Relaxed surfaces of ZrC (Fm-3m)

Miller indices refer to the conventional cell with roughly a = 4.7 Å. A slab's termination, or an adsorbate's site, needn't be the most stable one. Unless it was free, the lattice is the bulk crystal's, which may come from another functional.

A (100) slab with O added as an adsorbate (C16OZr16), relaxed in r2SCAN with the first 16 atoms held:
33
Lattice="6.663 0 0 0 6.663 0 0 0 22.0672" pbc="T T F"
Zr 0 0 6.338
Zr 3.332 0 6.338
C 1.666 1.666 6.279
C 4.997 1.666 6.279
Zr 0 3.332 6.338
Zr 3.332 3.332 6.338
C 1.666 4.997 6.279
C 4.997 4.997 6.279
C 0 0 8.594
C 3.332 0 8.594
Zr 1.666 1.666 8.621
Zr 4.997 1.666 8.621
C 0 3.332 8.594
C 3.332 3.332 8.594
Zr 1.666 4.997 8.621
Zr 4.997 4.997 8.621
Zr 3.332 3.309 10.926
Zr 3.332 6.662 10.942
Zr 0 0.022 10.972
C 1.674 1.663 10.966
C 4.989 1.663 10.966
Zr 0 3.32 10.951
C 1.669 4.996 10.984
C 4.994 4.996 10.984
C 0 3.412 13.241
Zr 1.704 4.943 13.206
Zr 4.959 4.943 13.206
C 3.332 0.023 13.29
Zr 1.671 1.661 13.267
Zr 4.992 1.661 13.267
C 3.332 3.315 13.282
C 0 6.645 13.287
O 0 0.751 14.453

A (100) slab with O added as an adsorbate (C16OZr16), relaxed in r2SCAN with the first 16 atoms held:
33
Lattice="6.663 0 0 0 6.663 0 0 0 22.0672" pbc="T T F"
Zr 0 0 6.338
Zr 3.332 0 6.338
C 1.666 1.666 6.279
C 4.997 1.666 6.279
Zr 0 3.332 6.338
Zr 3.332 3.332 6.338
C 1.666 4.997 6.279
C 4.997 4.997 6.279
C 0 0 8.594
C 3.332 0 8.594
Zr 1.666 1.666 8.621
Zr 4.997 1.666 8.621
C 0 3.332 8.594
C 3.332 3.332 8.594
Zr 1.666 4.997 8.621
Zr 4.997 4.997 8.621
Zr 3.324 0 10.944
Zr 0 3.324 10.944
Zr 3.321 3.321 10.93
Zr 0.01 0.01 10.988
C 1.671 1.671 10.964
C 4.988 1.672 10.982
C 1.672 4.988 10.982
C 4.991 4.991 10.986
C 0 0 13.178
Zr 4.977 1.683 13.243
Zr 4.948 4.948 13.205
Zr 1.683 4.977 13.243
C 3.368 0.008 13.284
Zr 1.671 1.671 13.263
C 3.324 3.324 13.265
C 0.008 3.368 13.284
O 0.326 0.326 14.467
